Relaxed structures from a DFT study of an adlayer of MeCp on Si-terminated ZrSi2(021) (axes c < a < b)

They can include metastable forms and reference structures, such as a clean host or a free molecule. Learned potentials proposed many of the starting structures, and made any amorphous part.

A slab (C42H49Si60Zr30), relaxed in rev-vdW-DF2 with the first 50 atoms held:
181
Lattice="12.395 0 0 -1.3933 12.3164 0 0 0 27.5" pbc="T T F"
Si 7.082 2.377 6
Si 4.324 4.841 6
Si 1.566 7.304 6
Si 11.204 9.767 6
Si 8.446 12.23 6
Si 2.045 2.289 6.352
Si 11.682 4.753 6.352
Si 8.925 7.216 6.352
Si 6.167 9.679 6.352
Si 3.409 12.143 6.352
Zr 0.223 0.25 7.045
Zr 9.861 2.713 7.045
Zr 7.103 5.177 7.045
Zr 4.345 7.64 7.045
Zr 1.588 10.103 7.045
Zr 7.454 0.019 7.301
Zr 4.696 2.482 7.301
Zr 1.939 4.946 7.301
Zr -0.819 7.409 7.301
Zr 8.818 9.872 7.301
Si 2.875 0.443 7.993
Si 0.117 2.906 7.993
Si 9.754 5.369 7.993
Si 6.997 7.833 7.993
Si 4.239 10.296 7.993
Si 10.233 0.355 8.345
Si 7.476 2.818 8.345
Si 4.718 5.282 8.345
Si 1.96 7.745 8.345
Si -0.797 10.208 8.345
Si 5.992 1.158 9.291
Si 3.235 3.621 9.291
Si 0.477 6.085 9.291
Si 10.114 8.548 9.291
Si 7.357 11.011 9.291
Si 0.956 1.07 9.642
Si 10.593 3.533 9.642
Si 7.835 5.997 9.642
Si 5.078 8.46 9.642
Si 2.32 10.923 9.642
Zr 8.771 1.494 10.335
Zr 6.014 3.957 10.335
Zr 3.256 6.421 10.335
Zr 0.499 8.884 10.335
Zr 10.136 11.347 10.335
Zr 3.607 1.263 10.591
Zr 0.849 3.726 10.591
Zr 10.487 6.189 10.591
Zr 7.729 8.653 10.591
Zr 4.971 11.116 10.591
Si 11.446 1.701 11.249
Si 5.922 6.629 11.244
Si 8.681 4.169 11.251
Si 3.165 9.096 11.279
Si 0.411 11.564 11.27
Si 6.375 1.569 11.64
Si 3.623 4.047 11.643
Si 0.837 6.49 11.643
Si 10.482 8.968 11.649
Si 7.745 11.454 11.649
Si 2.158 2.383 12.603
Si 11.794 4.852 12.614
Si 9.015 7.336 12.615
Si 6.258 9.78 12.552
Si 3.525 12.246 12.603
Si 9.465 2.279 13.001
Si 6.686 4.745 13.006
Si 10.819 12.118 13.04
Si 3.943 7.176 13.057
Si 1.161 9.665 13.099
Zr 7.628 0.164 13.632
Zr 4.85 2.662 13.57
Zr 2.09 5.063 13.574
Zr -0.71 7.547 13.598
Zr 8.945 10.057 13.602
Zr -0.265 2.504 13.839
Zr 2.517 0.049 13.863
Zr 9.399 4.968 13.859
Zr 6.622 7.4 13.853
Zr 3.872 9.899 13.895
Si 10.318 0.498 14.431
Si 7.559 2.926 14.428
Si 4.791 5.364 14.447
Si 1.961 7.716 14.351
Si -0.785 10.305 14.565
Si 6.48 9.967 14.87
Si 5.07 0.149 15.031
Si 2.231 2.568 15.076
Si -0.51 5.064 15.116
Si 9.09 7.462 15.084
H 8.913 4.692 15.949
H 8.165 0.52 16.139
C 8.245 3.774 16.089
H 2.507 10.337 16.124
H 0.746 11.895 16.07
H 12.04 0.582 16.172
C 2.149 8.083 16.274
C 2.921 9.346 16.309
C -0.174 11.254 16.256
H 4.039 2.085 16.53
H 6.36 4.976 16.517
H 1.094 8.117 16.567
H 5.929 1.797 16.717
H 1.328 4.811 16.693
C 7.353 0.176 16.79
C 5.97 0.696 16.776
H 9.876 2.339 16.77
H 10.725 8.107 16.813
C -1.302 12.096 16.751
C 3.139 2.622 16.871
C 7.071 4.244 16.889
C 9.643 7.909 16.93
C 4.142 9.083 16.891
C 8.951 2.854 17.022
H 4.117 4.651 17.014
C 0.261 4.919 16.969
C 2.994 7.122 16.98
H -0.218 2.688 17.093
H 4.915 9.818 17.095
H 8.919 10.066 17.081
H 2.697 6.107 17.215
C 4.187 7.706 17.317
H 6.242 7.069 17.419
C 0.118 10.388 17.448
C 3.527 3.892 17.521
C 8.909 9.066 17.509
H 0.959 9.715 17.542
C -0.242 3.66 17.586
H 2.01 0.879 17.842
H 9.735 5.78 17.761
C 2.444 1.871 17.946
C 9.341 6.79 17.861
C 6.118 11.664 17.867
C 5.358 0.112 17.991
C 0.07 5.93 18.039
H 0.343 6.98 17.974
C 5.334 7.106 18.046
C 10.74 11.712 18.005
C 7.097 3.64 18.106
H 7.034 11.136 18.135
C 8.273 2.79 18.205
H 4.336 0.305 18.318
H 5.115 6.089 18.397
C -0.763 10.657 18.453
C 8.273 8.656 18.641
C 4.88 11.637 18.63
H 9.932 12.143 18.6
C 3.106 3.88 18.815
C 11.712 3.926 18.844
H 6.348 3.758 18.892
C 8.546 7.239 18.873
H 5.596 7.723 18.919
C 2.432 2.618 19.088
C -0.456 5.331 19.146
H 9.531 1.392 19.253
H 7.65 9.274 19.292
C 8.645 2.019 19.428
H 11.282 3.205 19.539
H 3.241 4.679 19.548
H 4.717 9.763 19.683
H 7.818 1.367 19.75
C -0.805 10.015 19.799
H 10.673 9.413 19.913
C 4.667 10.848 19.881
H 8.398 5.415 19.997
H 0.063 9.358 19.954
H 6.967 6.458 20.132
C 8.066 6.46 20.055
H 8.867 2.702 20.267
H 3.684 11.062 20.322
H 1.361 1.247 20.351
C 1.85 2.23 20.406
H -0.681 7.058 20.413
C 11.656 5.963 20.47
H -0.811 10.772 20.6
H 5.44 11.07 20.635
H 1.101 2.969 20.737
H 10.654 5.692 20.839
H 8.448 6.896 20.994
H 2.626 2.186 21.189
H -0.017 5.621 21.231

A slab (C42H49Si60Zr30), relaxed in rev-vdW-DF2 with the first 50 atoms held:
181
Lattice="12.395 0 0 -1.3933 12.3164 0 0 0 27.5" pbc="T T F"
Si 7.082 2.377 6
Si 4.324 4.841 6
Si 1.566 7.304 6
Si 11.204 9.767 6
Si 8.446 12.23 6
Si 2.045 2.289 6.352
Si 11.682 4.753 6.352
Si 8.925 7.216 6.352
Si 6.167 9.679 6.352
Si 3.409 12.143 6.352
Zr 0.223 0.25 7.045
Zr 9.861 2.713 7.045
Zr 7.103 5.177 7.045
Zr 4.345 7.64 7.045
Zr 1.588 10.103 7.045
Zr 7.454 0.019 7.301
Zr 4.696 2.482 7.301
Zr 1.939 4.946 7.301
Zr -0.819 7.409 7.301
Zr 8.818 9.872 7.301
Si 2.875 0.443 7.993
Si 0.117 2.906 7.993
Si 9.754 5.369 7.993
Si 6.997 7.833 7.993
Si 4.239 10.296 7.993
Si 10.233 0.355 8.345
Si 7.476 2.818 8.345
Si 4.718 5.282 8.345
Si 1.96 7.745 8.345
Si -0.797 10.208 8.345
Si 5.992 1.158 9.291
Si 3.235 3.621 9.291
Si 0.477 6.085 9.291
Si 10.114 8.548 9.291
Si 7.357 11.011 9.291
Si 0.956 1.07 9.642
Si 10.593 3.533 9.642
Si 7.835 5.997 9.642
Si 5.078 8.46 9.642
Si 2.32 10.923 9.642
Zr 8.771 1.494 10.335
Zr 6.014 3.957 10.335
Zr 3.256 6.421 10.335
Zr 0.499 8.884 10.335
Zr 10.136 11.347 10.335
Zr 3.607 1.263 10.591
Zr 0.849 3.726 10.591
Zr 10.487 6.189 10.591
Zr 7.729 8.653 10.591
Zr 4.971 11.116 10.591
Si 11.448 1.711 11.245
Si 5.916 6.63 11.245
Si 0.418 11.557 11.233
Si 8.686 4.17 11.258
Si 3.162 9.098 11.294
Si 3.622 4.059 11.643
Si 0.826 6.486 11.643
Si 10.485 8.954 11.639
Si 7.714 11.436 11.642
Si 6.386 1.56 11.652
Si 2.155 2.394 12.577
Si 11.795 4.848 12.633
Si 9.004 7.303 12.587
Si 6.232 9.768 12.558
Si 3.523 12.25 12.606
Si 10.862 12.148 12.842
Si 6.691 4.746 12.995
Si 9.502 2.252 13.119
Si 3.921 7.204 13.083
Si 1.159 9.677 13.07
Zr 4.847 2.672 13.56
Zr 2.084 5.082 13.582
Zr -0.721 7.541 13.599
Zr 8.937 10.01 13.552
Zr 7.639 0.153 13.702
Zr 2.491 0.072 13.838
Zr 6.618 7.394 13.842
Zr -0.212 2.487 13.87
Zr 9.402 4.957 13.866
Zr 3.856 9.927 13.927
Si 10.501 0.288 14.444
Si 7.537 2.937 14.436
Si 4.78 5.371 14.432
Si 1.912 7.764 14.372
Si -0.875 10.378 14.433
Si 6.48 9.937 14.883
Si 5.049 0.188 15.031
Si 2.284 2.624 15.048
Si 9.092 7.445 15.054
Si -0.486 5.052 15.181
H 1.667 0.169 15.821
H 8.775 4.805 15.93
C -0.673 11.843 15.902
C 11.901 0.505 15.96
H -0.055 1.56 15.955
H 8.144 0.608 16.098
C 8.168 3.849 16.089
H 2.183 10.506 16.207
C 1.928 8.248 16.291
C 2.648 9.534 16.342
H 6.24 4.981 16.501
H 3.929 2.062 16.639
H 0.865 8.256 16.552
H 5.905 1.889 16.665
C 7.337 0.258 16.758
C 5.965 0.795 16.779
H 9.872 2.541 16.788
H 10.668 8.082 16.836
C 3.914 9.294 16.843
C 3.036 2.65 16.909
C 6.973 4.274 16.879
H 1.197 4.748 16.887
C 2.833 7.288 16.929
C 9.585 7.877 16.918
C 8.908 2.974 17.032
H 4.047 4.67 17.015
H 4.669 10.049 17.038
H 8.809 10.014 17.033
C 0.141 4.988 17.118
H 2.601 6.242 17.1
H 6.094 7.298 17.11
C 4.027 7.902 17.208
C -0.691 11.155 17.189
C 11.287 0.216 17.266
H 11.861 2.843 17.504
C 3.441 3.93 17.532
C 8.807 9.015 17.466
H 0.065 10.431 17.501
H 10.373 0.685 17.626
H 9.687 5.749 17.753
C 9.263 6.749 17.832
C 5.239 7.292 17.811
C 6.116 11.736 17.83
H 1.828 0.969 17.901
C 11.918 3.863 17.871
H 0.432 7.12 17.923
C 5.381 0.241 18.014
C 2.269 1.962 17.981
C 10.618 11.571 17.97
C 7.015 3.677 18.099
C 0.05 6.119 18.08
H 5.061 6.255 18.127
H 7.021 11.177 18.066
C 8.228 2.884 18.215
H 4.373 0.457 18.371
C 8.131 8.594 18.566
C 4.904 11.742 18.629
H 5.564 7.868 18.69
C 2.98 3.971 18.813
C 8.415 7.182 18.808
H 6.257 3.768 18.879
C 2.256 2.741 19.103
C 11.519 4.299 19.097
C -0.525 5.703 19.243
H 7.471 9.201 19.19
H 9.614 1.703 19.38
C 10.347 11.127 19.375
C 8.616 2.156 19.458
H 3.11 4.793 19.52
H 10.51 10.047 19.497
H 7.891 1.358 19.688
H 4.643 9.869 19.662
H 9.313 11.349 19.675
H 11.035 3.696 19.866
H 6.799 6.241 19.898
C 4.705 10.95 19.881
H 8.361 5.405 20.016
C 7.888 6.396 19.965
H 11.019 11.653 20.073
H 8.624 2.843 20.321
H -0.364 7.543 20.342
H 1.084 1.473 20.387
C 1.65 2.414 20.427
H 3.775 11.239 20.39
C 11.631 6.526 20.466
H 5.541 11.087 20.585
H 10.556 6.611 20.689
H 0.964 3.213 20.751
H 8.076 6.921 20.917
H 2.426 2.315 21.204
H -0.285 6.077 21.352

A slab (C42H49Si60Zr30), relaxed in rev-vdW-DF2 with the first 50 atoms held:
181
Lattice="12.395 0 0 -1.3933 12.3164 0 0 0 27.5" pbc="T T F"
Si 7.082 2.377 6
Si 4.324 4.841 6
Si 1.566 7.304 6
Si 11.204 9.767 6
Si 8.446 12.23 6
Si 2.045 2.289 6.352
Si 11.682 4.753 6.352
Si 8.925 7.216 6.352
Si 6.167 9.679 6.352
Si 3.409 12.143 6.352
Zr 0.223 0.25 7.045
Zr 9.861 2.713 7.045
Zr 7.103 5.177 7.045
Zr 4.345 7.64 7.045
Zr 1.588 10.103 7.045
Zr 7.454 0.019 7.301
Zr 4.696 2.482 7.301
Zr 1.939 4.946 7.301
Zr -0.819 7.409 7.301
Zr 8.818 9.872 7.301
Si 2.875 0.443 7.993
Si 0.117 2.906 7.993
Si 9.754 5.369 7.993
Si 6.997 7.833 7.993
Si 4.239 10.296 7.993
Si 10.233 0.355 8.345
Si 7.476 2.818 8.345
Si 4.718 5.282 8.345
Si 1.96 7.745 8.345
Si -0.797 10.208 8.345
Si 5.992 1.158 9.291
Si 3.235 3.621 9.291
Si 0.477 6.085 9.291
Si 10.114 8.548 9.291
Si 7.357 11.011 9.291
Si 0.956 1.07 9.642
Si 10.593 3.533 9.642
Si 7.835 5.997 9.642
Si 5.078 8.46 9.642
Si 2.32 10.923 9.642
Zr 8.771 1.494 10.335
Zr 6.014 3.957 10.335
Zr 3.256 6.421 10.335
Zr 0.499 8.884 10.335
Zr 10.136 11.347 10.335
Zr 3.607 1.263 10.591
Zr 0.849 3.726 10.591
Zr 10.487 6.189 10.591
Zr 7.729 8.653 10.591
Zr 4.971 11.116 10.591
Si 5.915 6.639 11.233
Si 3.153 9.09 11.239
Si 0.411 11.538 11.243
Si 11.451 1.706 11.273
Si 8.683 4.174 11.257
Si 3.632 4.052 11.649
Si 0.846 6.503 11.648
Si 6.385 1.576 11.661
Si 10.5 8.975 11.658
Si 7.72 11.443 11.659
Si 3.493 12.237 12.533
Si 2.166 2.385 12.581
Si 11.804 4.862 12.633
Si 9.02 7.316 12.589
Si 6.254 9.806 12.586
Si 6.703 4.739 12.984
Si 3.912 7.221 12.986
Si 10.833 12.117 12.992
Si 9.489 2.248 13.145
Si 1.172 9.618 13.063
Zr 4.845 2.635 13.623
Zr 2.099 5.11 13.584
Zr -0.686 7.564 13.616
Zr 8.955 10.012 13.592
Zr 7.581 0.19 13.716
Zr 2.479 0.014 13.803
Zr 6.608 7.42 13.823
Zr 3.862 9.87 13.804
Zr -0.217 2.519 13.87
Zr 9.39 4.974 13.865
Si 4.768 5.403 14.328
Si -0.765 10.263 14.396
Si 10.4 0.321 14.52
Si 7.529 2.975 14.47
Si 2.039 7.793 14.536
Si 5.019 0.066 14.873
Si 2.311 2.581 14.987
Si 9.064 7.487 15.024
Si 6.332 9.916 15.007
Si -0.507 5.048 15.137
H 8.452 5.053 15.84
H 8.061 0.819 16.039
H 3.358 9.603 16.003
H 1.005 0.334 16.057
H 4.614 2.656 16.079
C 8.031 4.023 16.107
H 11.316 2.014 16.16
H 4.821 7.33 16.185
C 2.904 8.575 16.184
C 11.192 0.896 16.263
H 5.912 4.839 16.355
C 7.489 0.029 16.547
C 3.592 2.775 16.53
C 0.118 0.317 16.68
H 1.394 5.385 16.687
C 3.937 7.645 16.733
H 10.824 7.627 16.698
H 0.002 9.454 16.713
C 6.546 10.965 16.739
C 6.736 4.292 16.805
C 9.757 7.85 16.842
H 3.654 5.019 16.87
H 7.622 10.811 16.877
H 9.913 3.167 17.048
C 0.362 5.111 16.965
H 9.889 10.117 16.967
H 0.635 2.846 17.129
H 1.134 10.73 17.113
C 8.856 3.382 17.162
H 3.295 0.649 17.31
C 3.476 4.034 17.293
C 1.956 8.759 17.345
C 6.403 0.264 17.374
C 9.456 9.199 17.361
C 0.824 9.71 17.406
C 10.367 0.698 17.509
H 5.889 1.218 17.498
C 3.284 1.716 17.53
H 9.335 1.006 17.609
C 0.228 3.758 17.561
H 9.076 5.845 17.697
C 9.014 6.931 17.732
C 5.648 10.424 17.76
H -0.217 7.085 17.944
C -0.224 6.001 17.994
C 3.602 7.29 18.002
C -1.332 12.234 17.973
C 6.792 3.783 18.063
H 5.695 9.406 18.143
C 4.733 11.386 18.134
C 8.115 3.238 18.304
C 2.387 7.974 18.375
C 8.584 9.07 18.405
H 0.406 9.745 18.423
C 11.12 0.142 18.495
C 3.096 3.746 18.567
H 4.168 6.612 18.641
C 8.289 7.665 18.63
H -0.508 11.82 18.55
C 2.966 2.304 18.723
H 5.975 3.796 18.786
C -0.423 3.859 18.752
H 2.672 11.315 18.779
C 11.69 5.26 19.035
H 8.147 9.883 18.982
C 3.689 11.266 19.197
H 2.872 4.473 19.35
H 1.893 7.897 19.344
H 11.719 3.025 19.409
C 8.522 2.656 19.617
H 6.369 7.573 19.61
H 9.599 2.464 19.663
H 7.298 6.056 19.655
C 7.384 7.15 19.702
H 3.781 10.314 19.736
H 7.995 1.702 19.799
H 2.581 0.549 19.921
H 3.774 12.093 19.921
C 9.326 12.15 19.902
C 2.514 1.643 19.983
H 8.235 12.168 20.031
H 1.466 1.91 20.203
H 9.698 11.161 20.211
H 9.967 5.391 20.318
C 11.005 5.76 20.264
H 10.965 6.859 20.28
H 8.249 3.33 20.445
H 11.152 0.569 20.604
H 7.754 7.43 20.704
H 3.115 1.976 20.845
H 11.516 5.414 21.178
